Relaxed surfaces of GaAg3In8 (P422)

Miller indices refer to the conventional cell with roughly a = 6.9 Å, c = 5.5 Å. A slab's termination, or an adsorbate's site, needn't be the most stable one. Unless it was free, the lattice is the bulk crystal's, which may come from another functional.

A (110) slab (9 Ag, 3 Ga and 24 In atoms), relaxed in PBEsol with the first 12 atoms held:
36
Lattice="5.551 0 0 0 9.7608 0 0 0 27.5529" pbc="T T F"
In 4.16 0.935 12.08
In 4.16 3.946 12.115
In 1.391 5.815 12.115
In 1.391 8.826 12.08
In 1.391 2.457 13.603
In 4.16 7.303 13.603
Ga 0 0 14.538
Ag 2.775 0 14.538
Ag 0 4.88 14.538
Ag 2.775 4.88 14.538
In 4.16 2.457 15.472
In 1.391 7.303 15.472
In 1.367 0.836 7.16
In 1.384 3.992 7.171
In 4.167 5.768 7.171
In 4.184 8.924 7.16
In 4.152 2.417 8.413
In 1.399 7.344 8.413
Ag 0 0 9.718
Ag 2.775 0 9.684
Ga 0 4.88 9.709
Ag 2.775 4.88 9.728
In 1.397 2.413 10.491
In 4.154 7.348 10.491
In 1.412 0.966 16.929
In 1.359 3.975 16.95
In 4.192 5.786 16.95
In 4.139 8.795 16.929
In 4.183 2.435 18.545
In 1.368 7.326 18.545
Ag 0 0 19.304
Ag 2.775 0 19.327
Ag 2.775 4.88 19.337
Ga 0 4.88 19.548
In 1.422 2.398 20.082
In 4.129 7.363 20.082

A (110) slab (9 Ag, 3 Ga and 24 In atoms), relaxed in PBEsol:
36
Lattice="5.551 0 0 0 9.7608 0 0 0 29.0756" pbc="T T F"
In 4.16 0.898 7.341
In 1.39 8.863 7.341
In 1.396 2.437 8.567
In 4.155 7.323 8.567
Ag 0 4.88 9.538
Ag 2.775 4.88 9.534
Ga 0 0 9.883
Ag 2.775 0 9.893
In 4.147 2.523 10.446
In 1.404 7.238 10.446
In 1.387 4.012 12.009
In 4.164 5.749 12.009
In 1.381 1.039 12.196
In 4.17 8.722 12.196
In 4.143 2.443 13.529
In 1.408 7.318 13.529
Ag 0 0 14.538
Ag 2.775 0 14.538
Ga 0 4.88 14.538
Ag 2.775 4.88 14.538
In 1.408 2.443 15.547
In 4.143 7.318 15.547
In 4.17 1.039 16.88
In 1.381 8.722 16.88
In 4.164 4.012 17.066
In 1.387 5.749 17.066
In 1.404 2.523 18.629
In 4.147 7.238 18.629
Ga 0 0 19.192
Ag 2.775 0 19.183
Ag 0 4.88 19.538
Ag 2.775 4.88 19.542
In 4.155 2.437 20.509
In 1.396 7.323 20.509
In 1.39 0.898 21.734
In 4.16 8.863 21.734

A (101) slab (9 Ag, 3 Ga and 24 In atoms), relaxed in PBEsol with the first 12 atoms held:
36
Lattice="6.9019 0 0 0 8.8572 0 0 0 26.0575" pbc="T T F"
In 5.825 0.841 11.526
In 2.399 5.247 11.536
Ag 3.451 2.529 11.945
Ga 0 6.958 11.945
In 5.825 4.217 12.364
In 2.399 8.669 12.354
In 1.077 2.577 13.683
In 4.503 6.991 13.704
Ag 3.451 4.269 14.108
Ag 0 8.697 14.108
In 4.503 1.547 14.512
In 1.077 5.961 14.532
In 2.224 1.526 7.184
In 5.606 5.938 7.294
Ga 0.055 3.438 7.545
Ag 3.527 7.817 7.66
In 2.315 5.2 7.948
In 5.8 0.795 8.035
In 1.045 7.899 9.2
In 4.465 3.482 9.278
Ag 3.444 0.773 9.809
Ag 0.008 5.198 9.876
In 1.08 2.487 10.185
In 4.496 6.933 10.257
In 5.807 4.345 15.79
In 2.391 8.756 15.828
Ga 6.89 1.605 16.22
Ag 3.452 6.03 16.245
In 2.509 3.293 16.826
In 5.859 7.784 16.769
In 1.132 6.04 18.028
In 4.621 1.559 18.208
Ag 6.856 3.38 18.316
Ag 3.379 7.847 18.377
In 1.251 0.834 18.848
In 4.915 5.422 18.822

A (112) slab (15 Ag, 5 Ga and 40 In atoms), relaxed in PBEsol:
60
Lattice="9.7608 0 0 0 11.2288 0 0 0 25.5448" pbc="T T F"
In 7.39 1.357 7.541
In 7.225 6.911 7.533
In 4.132 5.579 7.839
In 0.836 11.137 7.84
In 4.049 11.19 7.831
Ga 0.072 2.845 7.909
In 0.936 5.598 7.922
Ag 4.949 2.667 8.041
Ag 9.662 8.247 8.002
Ag 4.884 8.411 8.116
In 7.351 9.861 8.513
In 7.323 4.243 8.686
In 2.374 8.312 9.377
In 2.468 2.65 9.453
In 8.903 1.345 10.428
Ag 4.859 4.128 10.376
Ag 9.725 9.738 10.355
Ga 4.869 9.771 10.419
In 5.867 1.34 10.49
Ag 9.749 4.133 10.456
In 5.766 6.923 10.488
In 8.788 6.944 10.483
In 2.38 0.041 11.014
In 2.472 5.705 10.951
In 7.266 4.009 12.029
In 7.339 9.627 12.008
In 3.876 2.679 12.721
In 0.949 8.339 12.718
In 0.949 2.637 12.826
Ga 0.128 5.488 12.772
Ag 4.752 5.488 12.772
In 3.876 8.297 12.824
Ag 0.018 11.103 12.772
Ag 4.795 11.103 12.772
In 7.339 1.35 13.537
In 7.266 6.968 13.516
In 2.38 10.935 14.531
In 2.472 5.272 14.594
Ga 4.869 1.205 15.126
In 8.788 4.033 15.062
In 5.766 4.053 15.057
Ag 9.749 6.844 15.088
In 5.867 9.636 15.055
In 8.903 9.632 15.117
Ag 9.725 1.239 15.19
Ag 4.859 6.849 15.168
In 2.468 8.326 16.092
In 2.374 2.664 16.168
In 7.323 6.734 16.859
In 7.351 1.116 17.031
Ag 4.884 2.566 17.429
Ag 9.662 2.729 17.543
Ag 4.949 8.31 17.504
In 0.936 5.379 17.623
Ga 0.072 8.132 17.636
In 4.132 5.397 17.706
In 4.049 11.015 17.714
In 0.836 11.068 17.705
In 7.225 4.066 18.012
In 7.39 9.619 18.004

A (211) slab (15 Ag, 5 Ga and 40 In atoms), relaxed in PBEsol with the first 16 atoms held:
60
Lattice="8.8572 0 0 1.8994 11.067 0 0 0 26.5394" pbc="T T F"
Ag 3.639 5.072 11.246
Ag 4.589 10.605 11.246
Ag 0.95 1.229 12.595
Ga 1.899 6.763 12.595
In 6.28 8.793 12.838
In 5.346 3.26 12.869
In 7.089 0.253 13.163
In 8.016 5.763 13.176
In 1.932 3.892 13.373
In 2.897 9.457 13.367
In 3.667 0.893 13.673
In 4.64 6.419 13.698
Ag 8.067 2.92 13.944
Ag 9.017 8.453 13.944
Ag 6.328 4.61 15.293
Ga 7.278 10.144 15.293
Ga 10.691 11.052 7.272
Ag 0.966 5.434 7.414
In 4.35 1.922 7.5
In 5.252 7.473 7.582
In 7.07 4.608 7.733
In 0.974 2.626 7.777
In 1.92 8.164 7.84
In 7.959 10.162 7.765
In 3.634 4.933 8.053
In 4.506 10.531 8.194
Ag 8.058 7.286 8.478
Ag 7.101 1.737 8.612
Ga 5.411 3.456 9.912
Ag 6.362 8.95 9.924
In 9.743 5.466 10.215
In 10.73 10.987 10.186
In 2.597 2.388 10.394
In 3.588 7.931 10.426
In 5.356 0.566 10.681
In 6.352 6.124 10.66
In 9.077 8.628 10.933
In 8.169 3.065 10.993
In 0.914 1.144 15.578
In 1.852 6.688 15.62
In 3.628 3.593 15.909
In 4.569 9.11 15.904
In 6.411 1.791 16.144
In 7.351 7.294 16.119
In 9.128 4.27 16.227
In 10.056 9.817 16.293
Ag 3.637 0.733 16.591
Ag 4.554 6.273 16.61
Ga 1.919 2.359 18.128
Ag 2.862 7.951 18.073
In 6.419 4.731 18.345
In 7.269 10.303 18.483
In 8.992 7.093 18.747
In 7.972 1.554 18.805
In 2.955 5.115 18.803
In 3.864 10.579 18.808
In 5.674 7.753 18.946
In 4.722 2.253 18.995
Ag 9.088 4.222 19.022
Ag 9.943 9.812 19.087
